Relaxed structures: Fd-3m Si(100) on P21/c Ca3WO6(010)

6 cells of Si(100) on 2 of Ca3WO6(010), with [001] along [100]; the film is strained by +1.6% and −2.2% in the plane and +0.4% along its normal. The learned potential PET-MAD placed the film on the substrate, for up to three pairs of terminations. DFT then relaxed up to 6 Å on each side of the interface, with the rest of the substrate held and the rest of the film rigid, and the same atoms of each slab alone.

The interface (Ca42H12O84Si102W14), relaxed in r2SCAN+rVV10:
254
Lattice="5.5181 0 0 -0.098 15.9341 0 0 0 57.6" pbc="T T F"
O 1.23 0.203 6.847
O 0.606 3.938 6.76
O 1.181 8.17 6.847
O 0.557 11.905 6.76
O 3.312 1.771 7.296
O 3.263 9.738 7.296
Ca 2.671 3.963 7.436
Ca 2.622 11.93 7.436
Ca 0.148 5.954 7.483
Ca 0.099 13.921 7.483
Ca -0.004 2.08 7.748
Ca -0.053 10.047 7.748
W 2.682 0.155 7.946
O 2.415 6.21 7.925
W 2.633 8.122 7.946
O 2.366 14.177 7.925
O 4.418 7.691 8.472
O 4.369 15.658 8.472
O 4.513 4.571 9.036
O 4.464 12.538 9.036
O 1.937 0.573 9.527
O 1.888 8.54 9.527
O 1.608 3.686 9.553
O 1.559 11.653 9.553
O 4.903 2.21 10.177
O 4.854 10.177 10.177
Ca 2.814 5.79 10.272
Ca 2.765 13.758 10.272
W -0.005 3.988 10.524
W -0.054 11.956 10.524
Ca 5.451 0.039 10.567
Ca 5.402 8.006 10.567
O 0.58 5.817 10.841
O 0.531 13.784 10.841
Ca 2.705 2.197 10.992
Ca 2.656 10.164 10.992
O 3.951 4.345 11.632
O 3.902 12.312 11.632
O 3.631 7.401 11.871
O 3.582 15.368 11.871
O 0.896 3.417 12.173
O 0.847 11.384 12.173
O 1.186 0.404 12.459
O 1.137 8.371 12.459
Ca 5.389 6.024 13.127
Ca 5.34 13.991 13.127
O 3.387 1.795 13.164
O 3.338 9.762 13.164
W 2.759 0 13.475
Ca 2.735 3.984 13.475
W 2.71 7.967 13.475
Ca 2.686 11.95 13.475
Ca 0.08 1.944 13.823
O 2.082 6.172 13.786
Ca 0.031 9.911 13.823
O 2.033 14.139 13.786
O 4.283 7.563 14.491
O 4.234 15.53 14.491
O 4.573 4.55 14.777
O 4.524 12.517 14.777
O 1.838 0.566 15.079
O 1.789 8.534 15.079
O 1.548 3.579 15.365
O 1.499 11.546 15.365
Ca 2.815 5.927 16.033
Ca 2.766 13.894 16.033
O 4.866 2.189 16.069
O 4.817 10.156 16.069
Ca 0 0 16.381
W -0.025 3.984 16.381
Ca -0.049 7.967 16.381
W -0.074 11.95 16.381
Ca 2.654 2.04 16.728
O 0.604 5.778 16.692
Ca 2.605 10.007 16.728
O 0.555 13.745 16.692
O 3.921 4.388 17.396
O 3.872 12.355 17.396
O 3.631 7.401 17.682
O 3.582 15.368 17.682
O 0.896 3.417 17.984
O 0.847 11.384 17.984
O 1.186 0.404 18.27
O 1.137 8.371 18.27
Ca 5.389 6.024 18.939
Ca 5.34 13.991 18.939
O 3.387 1.795 18.975
O 3.338 9.762 18.975
W 2.759 0 19.286
Ca 2.735 3.984 19.286
W 2.71 7.967 19.286
Ca 2.686 11.95 19.286
Ca 0.08 1.944 19.634
O 2.082 6.172 19.597
Ca 0.031 9.911 19.634
O 2.033 14.139 19.597
O 4.283 7.563 20.302
O 4.234 15.53 20.302
O 4.573 4.55 20.588
O 4.524 12.517 20.588
O 1.74 8.562 20.85
O 1.828 0.587 20.872
O 1.547 3.659 21.235
O 1.501 11.611 21.173
Ca 2.752 5.827 21.82
O 4.882 10.13 21.81
Ca 2.753 13.839 21.796
O 4.923 2.171 21.891
W 5.445 3.964 22.238
Ca -0.019 7.978 22.202
W 5.439 11.943 22.22
Ca -0.074 15.895 22.189
Ca 2.724 10.1 22.353
Ca 2.658 2.063 22.52
O 0.527 5.816 22.598
O 0.558 13.698 22.579
O 3.326 7.786 23.053
O 3.801 12.277 23.144
O 3.824 4.276 23.175
O 3.555 15.309 23.358
O 0.726 11.247 23.816
O 0.789 3.508 23.908
O 1.099 0.366 24.114
O 3.292 9.786 24.602
O 3.27 1.744 24.655
O 1.022 8.009 24.756
W 2.838 7.966 24.82
Ca 5.298 14.03 24.821
Ca 0.024 5.761 24.884
Ca 2.524 11.983 25.045
W 2.672 15.82 24.988
O 3.26 6.2 25.061
Ca 2.721 3.88 25.273
O 1.968 14.144 25.331
Ca 5.435 1.694 25.5
Ca 5.237 10.196 25.8
O 4.221 15.639 25.951
O 4.387 12.458 26.229
O 3.976 8.214 26.4
O 1.265 5.061 26.512
Si 2.083 0.682 27.641
Si 3.802 2.467 27.833
Si 1.87 11.03 27.812
Si 3.781 12.664 27.804
Si 1.797 5.714 27.926
Si 3.603 7.532 27.941
Si 2.83 14.685 28.867
Si 0.145 1.434 28.963
Si 0.02 6.724 29.093
Si 0.101 11.947 29.138
Si 2.852 4.062 29.232
Si 2.79 9.363 29.185
Si 4.337 0.002 30.334
Si 1.426 13.444 30.386
Si 1.413 2.729 30.477
Si 4.263 5.362 30.53
Si 1.36 8.073 30.5
Si 4.25 10.63 30.519
Si 2.898 1.359 31.742
Si 2.82 6.721 31.807
Si 2.799 12.041 31.766
Si 0.038 14.681 31.818
Si 0.103 4.041 31.879
Si 0.057 9.359 31.907
Si 1.501 0.067 33.188
Si 4.244 2.722 33.188
Si 1.468 5.378 33.188
Si 4.211 8.034 33.188
Si 1.436 10.689 33.188
Si 4.178 13.345 33.188
Si 0.114 1.394 34.547
Si 2.857 4.05 34.547
Si 0.081 6.706 34.547
Si 2.824 9.361 34.547
Si 0.048 12.017 34.547
Si 2.791 14.673 34.547
Si 4.26 0.067 35.914
Si 1.485 2.722 35.914
Si 4.228 5.378 35.914
Si 1.452 8.034 35.914
Si 4.195 10.689 35.914
Si 1.419 13.345 35.914
Si 2.873 1.394 37.273
Si 0.097 4.05 37.273
Si 2.84 6.706 37.273
Si 0.065 9.361 37.273
Si 2.808 12.017 37.273
Si 0.032 14.673 37.273
Si 1.501 0.067 38.64
Si 4.244 2.722 38.64
Si 1.468 5.378 38.64
Si 4.211 8.034 38.64
Si 1.436 10.689 38.64
Si 4.178 13.345 38.64
Si 0.114 1.394 39.998
Si 2.857 4.05 39.998
Si 0.081 6.706 39.998
Si 2.824 9.361 39.998
Si 0.048 12.017 39.998
Si 2.791 14.673 39.998
Si 4.26 0.067 41.366
Si 1.485 2.722 41.366
Si 4.228 5.378 41.366
Si 1.452 8.034 41.366
Si 4.195 10.689 41.366
Si 1.419 13.345 41.366
Si 2.873 1.394 42.724
Si 0.097 4.05 42.724
Si 2.84 6.706 42.724
Si 0.065 9.361 42.724
Si 2.808 12.017 42.724
Si 0.032 14.673 42.724
Si 1.501 0.067 44.091
Si 4.244 2.722 44.091
Si 1.468 5.378 44.091
Si 4.211 8.034 44.091
Si 1.436 10.689 44.091
Si 4.178 13.345 44.091
Si 0.113 1.396 45.445
Si 2.856 4.051 45.445
Si 0.08 6.707 45.445
Si 2.823 9.363 45.445
Si 0.047 12.018 45.445
Si 2.79 14.674 45.445
Si 4.277 0.052 46.808
Si 1.501 2.707 46.808
Si 4.244 5.363 46.808
Si 1.469 8.019 46.808
Si 4.212 10.674 46.808
Si 1.436 13.33 46.808
Si 2.892 1.379 48.164
Si 0.117 4.035 48.164
Si 2.859 6.69 48.164
Si 0.084 9.346 48.164
Si 2.827 12.002 48.164
Si 0.051 14.657 48.164
Si 1.296 0.286 49.464
Si 4.039 2.941 49.464
Si 1.263 5.597 49.464
Si 4.006 8.253 49.464
Si 1.231 10.908 49.464
Si 3.973 13.564 49.464
H 0.283 1.343 49.702
H 3.025 3.998 49.702
H 0.25 6.654 49.702
H 2.993 9.31 49.702
H 0.217 11.965 49.702
H 2.96 14.621 49.702
H 4.425 2.513 50.832
H 1.65 5.169 50.832
H 4.393 7.824 50.832
H 1.617 10.48 50.832
H 4.36 13.136 50.832
H 1.584 15.791 50.832

The strained slab of Fd-3m Si(100) alone (H12Si102), relaxed in r2SCAN+rVV10:
114
Lattice="5.5181 0 0 -0.098 15.9341 0 0 0 35.84" pbc="T T F"
Si 4.704 3.1 6.181
Si 4.674 8.412 6.184
Si 4.639 13.723 6.183
Si 0.791 4.639 6.814
Si 0.76 9.952 6.814
Si 0.725 15.264 6.814
Si 2.929 3.965 7.516
Si 2.898 9.277 7.516
Si 2.863 14.588 7.515
Si 0.058 1.409 7.58
Si 0.028 6.719 7.58
Si -0.006 12.032 7.579
Si 1.519 2.653 8.941
Si 1.487 7.965 8.941
Si 1.453 13.276 8.941
Si 4.15 0.109 8.95
Si 4.119 5.42 8.95
Si 4.086 10.732 8.951
Si 0.07 4.047 10.257
Si 0.037 9.358 10.256
Si 0.004 14.67 10.257
Si 2.848 1.394 10.383
Si 2.816 6.705 10.383
Si 2.783 12.017 10.383
Si 1.479 0.06 11.69
Si 4.222 2.715 11.69
Si 1.446 5.371 11.69
Si 4.189 8.027 11.69
Si 1.414 10.682 11.69
Si 4.157 13.338 11.69
Si 0.092 1.387 13.049
Si 2.834 4.043 13.049
Si 0.059 6.699 13.049
Si 2.802 9.354 13.049
Si 0.026 12.01 13.049
Si 2.769 14.666 13.049
Si 4.238 0.06 14.416
Si 1.463 2.715 14.416
Si 4.205 5.371 14.416
Si 1.43 8.027 14.416
Si 4.173 10.682 14.416
Si 1.397 13.338 14.416
Si 2.851 1.387 15.775
Si 0.075 4.043 15.775
Si 2.818 6.699 15.775
Si 0.043 9.354 15.775
Si 2.786 12.01 15.775
Si 0.01 14.666 15.775
Si 1.479 0.06 17.142
Si 4.222 2.715 17.142
Si 1.446 5.371 17.142
Si 4.189 8.027 17.142
Si 1.414 10.682 17.142
Si 4.157 13.338 17.142
Si 0.092 1.387 18.5
Si 2.834 4.043 18.5
Si 0.059 6.699 18.5
Si 2.802 9.354 18.5
Si 0.026 12.01 18.5
Si 2.769 14.666 18.5
Si 4.238 0.06 19.867
Si 1.463 2.715 19.867
Si 4.205 5.371 19.867
Si 1.43 8.027 19.867
Si 4.173 10.682 19.867
Si 1.397 13.338 19.867
Si 2.851 1.387 21.226
Si 0.075 4.043 21.226
Si 2.818 6.699 21.226
Si 0.043 9.354 21.226
Si 2.786 12.01 21.226
Si 0.01 14.666 21.226
Si 1.479 0.06 22.593
Si 4.222 2.715 22.593
Si 1.446 5.371 22.593
Si 4.189 8.027 22.593
Si 1.414 10.682 22.593
Si 4.157 13.338 22.593
Si 0.091 1.389 23.947
Si 2.834 4.044 23.947
Si 0.058 6.7 23.947
Si 2.801 9.356 23.947
Si 0.025 12.011 23.947
Si 2.768 14.667 23.947
Si 4.255 0.045 25.31
Si 1.479 2.7 25.31
Si 4.222 5.356 25.31
Si 1.447 8.012 25.31
Si 4.189 10.667 25.31
Si 1.414 13.323 25.31
Si 2.87 1.372 26.666
Si 0.095 4.027 26.666
Si 2.837 6.683 26.666
Si 0.062 9.339 26.666
Si 2.805 11.995 26.666
Si 0.029 14.65 26.666
Si 1.274 0.279 27.966
Si 4.017 2.934 27.966
Si 1.241 5.59 27.966
Si 3.984 8.246 27.966
Si 1.209 10.901 27.966
Si 3.951 13.557 27.966
H 0.261 1.335 28.204
H 3.003 3.991 28.204
H 0.228 6.647 28.204
H 2.971 9.303 28.204
H 0.195 11.958 28.204
H 2.938 14.614 28.204
H 4.403 2.506 29.334
H 1.628 5.162 29.334
H 4.371 7.817 29.334
H 1.595 10.473 29.334
H 4.338 13.129 29.334
H 1.562 15.784 29.334

The interface (Ca42H12O84Si102W14), relaxed in r2SCAN+rVV10:
254
Lattice="5.5181 0 0 -0.098 15.9341 0 0 0 57.6" pbc="T T F"
O 3.749 7.2 6.546
O 3.7 15.167 6.546
O 1.146 0.306 7.066
O 1.097 8.273 7.066
O 3.401 1.782 7.689
O 3.352 9.749 7.689
Ca -0.034 6.349 7.829
W 2.743 7.961 7.805
Ca -0.083 14.316 7.829
W 2.694 15.928 7.805
Ca 2.848 3.916 8.135
Ca 2.799 11.883 8.135
O 2.144 6.034 8.24
O 2.095 14.001 8.24
Ca 0.05 1.694 8.526
Ca 0.001 9.661 8.526
O 4.231 7.63 9.123
O 4.182 15.597 9.123
O 4.71 4.478 9.152
O 4.661 12.444 9.152
O 1.778 0.382 9.636
O 1.729 8.348 9.636
O 1.512 3.42 9.816
O 1.463 11.386 9.816
Ca 2.775 6.134 10.46
Ca 2.726 14.101 10.46
O 4.821 2.172 10.656
O 4.772 10.14 10.656
W 5.488 3.963 10.89
W 5.439 11.93 10.89
Ca 5.458 7.935 10.956
Ca 5.409 15.902 10.956
Ca 2.615 1.905 11.193
O 0.619 5.74 11.173
Ca 2.566 9.872 11.193
O 0.57 13.707 11.173
O 3.917 4.434 11.824
O 3.868 12.401 11.824
O 3.631 7.401 12.189
O 3.582 15.368 12.189
O 0.896 3.417 12.491
O 0.847 11.384 12.491
O 1.186 0.404 12.777
O 1.137 8.371 12.777
Ca 5.389 6.024 13.445
Ca 5.34 13.991 13.445
O 3.387 1.795 13.482
O 3.338 9.762 13.482
W 2.759 0 13.793
Ca 2.735 3.984 13.793
W 2.71 7.967 13.793
Ca 2.686 11.95 13.793
Ca 0.08 1.944 14.141
O 2.082 6.172 14.104
Ca 0.031 9.911 14.141
O 2.033 14.139 14.104
O 4.283 7.563 14.809
O 4.234 15.53 14.809
O 4.573 4.55 15.095
O 4.524 12.517 15.095
O 1.838 0.566 15.397
O 1.789 8.534 15.397
O 1.548 3.579 15.683
O 1.499 11.546 15.683
O 4.866 2.189 16.388
Ca 2.815 5.927 16.351
O 4.817 10.156 16.388
Ca 2.766 13.894 16.351
Ca 0 0 16.699
W -0.025 3.984 16.699
Ca -0.049 7.967 16.699
W -0.074 11.95 16.699
Ca 2.654 2.04 17.047
O 0.604 5.778 17.01
Ca 2.605 10.007 17.047
O 0.555 13.745 17.01
O 3.921 4.388 17.715
O 3.872 12.355 17.715
O 3.631 7.401 18.001
O 3.582 15.368 18.001
O 0.896 3.417 18.302
O 0.847 11.384 18.302
O 1.186 0.404 18.589
O 1.137 8.371 18.589
O 3.387 1.795 19.293
Ca 5.389 6.024 19.257
O 3.338 9.762 19.293
Ca 5.34 13.991 19.257
W 2.759 0 19.605
Ca 2.735 3.984 19.605
W 2.71 7.967 19.605
Ca 2.686 11.95 19.605
O 2.082 6.172 19.916
O 2.033 14.139 19.916
Ca 0.08 1.944 19.952
Ca 0.031 9.911 19.952
O 4.283 7.563 20.62
O 4.234 15.53 20.62
O 4.573 4.55 20.906
O 4.524 12.517 20.906
O 1.837 0.628 21.165
O 1.803 8.561 21.196
O 1.568 3.62 21.541
O 1.523 11.57 21.473
O 4.863 2.222 22.237
Ca 2.84 5.857 22.178
O 4.876 10.149 22.206
Ca 2.773 13.852 22.209
Ca 0.037 0.016 22.406
Ca -0.014 7.931 22.419
W -0.053 11.972 22.496
W -0.009 3.977 22.566
O 0.541 13.759 22.721
O 0.636 5.797 22.846
Ca 2.646 10.082 22.777
Ca 2.631 2.014 22.908
O 3.96 12.316 23.608
O 3.623 15.461 23.606
O 3.983 4.436 23.678
O 3.756 7.396 23.847
O 0.938 3.446 24.149
O 0.964 11.423 24.085
O 1.198 0.362 24.235
O 1.192 8.303 24.269
O 3.397 9.794 24.924
Ca -0.071 14.08 24.943
O 3.218 1.764 25.148
Ca 0.009 6.068 25.058
O 2.178 13.978 25.232
W 2.729 8.007 25.301
W 2.722 15.782 25.255
Ca -0.017 9.864 25.412
Ca 2.721 3.928 25.635
Ca 2.694 11.894 25.587
Ca 0.02 1.629 25.677
O 2.216 6.313 25.802
O 4.256 15.579 26.198
O 4.451 7.744 26.464
O 1.722 9.187 26.701
O 1.493 15.907 26.808
Si 4.841 12.978 27.778
Si 0.818 4.039 27.935
Si 4.748 7.756 28.148
Si 1.068 14.923 28.107
Si 4.629 2.424 28.314
Si 1.133 9.276 28.28
Si 2.959 13.852 29.145
Si 0.175 11.263 29.212
Si 2.727 3.314 29.311
Si 0.085 5.853 29.264
Si 0.083 0.606 29.443
Si 2.948 8.495 29.489
Si 1.595 12.521 30.602
Si 1.54 1.888 30.733
Si 4.166 4.618 30.659
Si 1.516 7.099 30.718
Si 4.291 9.983 30.697
Si 4.138 15.179 30.711
Si 0.113 3.274 32.005
Si 0.14 8.551 32.011
Si 0.118 13.844 31.986
Si 2.921 0.587 32.09
Si 2.894 5.886 32.119
Si 2.874 11.229 32.073
Si 4.302 1.917 33.416
Si 1.527 4.572 33.416
Si 4.269 7.228 33.416
Si 1.494 9.884 33.416
Si 4.237 12.539 33.416
Si 1.461 15.195 33.416
Si 0.172 0.589 34.774
Si 2.915 3.244 34.774
Si 0.139 5.9 34.774
Si 2.882 8.556 34.774
Si 0.107 11.211 34.774
Si 2.849 13.867 34.774
Si 1.543 1.917 36.141
Si 4.286 4.572 36.141
Si 1.51 7.228 36.141
Si 4.253 9.884 36.141
Si 1.478 12.539 36.141
Si 4.22 15.195 36.141
Si 2.931 0.589 37.5
Si 0.156 3.244 37.5
Si 2.898 5.9 37.5
Si 0.123 8.556 37.5
Si 2.866 11.211 37.5
Si 0.09 13.867 37.5
Si 4.302 1.917 38.867
Si 1.527 4.572 38.867
Si 4.269 7.228 38.867
Si 1.494 9.884 38.867
Si 4.237 12.539 38.867
Si 1.461 15.195 38.867
Si 0.172 0.589 40.226
Si 2.915 3.244 40.226
Si 0.139 5.9 40.226
Si 2.882 8.556 40.226
Si 0.107 11.211 40.226
Si 2.849 13.867 40.226
Si 1.543 1.917 41.593
Si 4.286 4.572 41.593
Si 1.51 7.228 41.593
Si 4.253 9.884 41.593
Si 1.478 12.539 41.593
Si 4.22 15.195 41.593
Si 2.931 0.589 42.951
Si 0.156 3.244 42.951
Si 2.898 5.9 42.951
Si 0.123 8.556 42.951
Si 2.866 11.211 42.951
Si 0.09 13.867 42.951
Si 4.302 1.917 44.319
Si 1.527 4.572 44.319
Si 4.269 7.228 44.319
Si 1.494 9.884 44.319
Si 4.237 12.539 44.319
Si 1.461 15.195 44.319
Si 0.171 0.59 45.673
Si 2.914 3.246 45.673
Si 0.138 5.901 45.673
Si 2.881 8.557 45.673
Si 0.106 11.213 45.673
Si 2.849 13.868 45.673
Si 1.56 1.902 47.036
Si 4.302 4.557 47.036
Si 1.527 7.213 47.036
Si 4.27 9.869 47.036
Si 1.494 12.524 47.036
Si 4.237 15.18 47.036
Si 2.95 0.573 48.392
Si 0.175 3.229 48.392
Si 2.918 5.885 48.392
Si 0.142 8.54 48.392
Si 2.885 11.196 48.392
Si 0.11 13.851 48.392
Si 4.097 2.136 49.692
Si 1.321 4.791 49.692
Si 4.064 7.447 49.692
Si 1.289 10.103 49.692
Si 4.032 12.758 49.692
Si 1.256 15.414 49.692
H 0.341 0.537 49.929
H 3.084 3.193 49.929
H 0.308 5.848 49.929
H 3.051 8.504 49.929
H 0.276 11.16 49.929
H 3.018 13.815 49.929
H 4.484 1.707 51.059
H 1.708 4.363 51.059
H 4.451 7.019 51.059
H 1.675 9.674 51.059
H 4.418 12.33 51.059
H 1.643 14.986 51.059
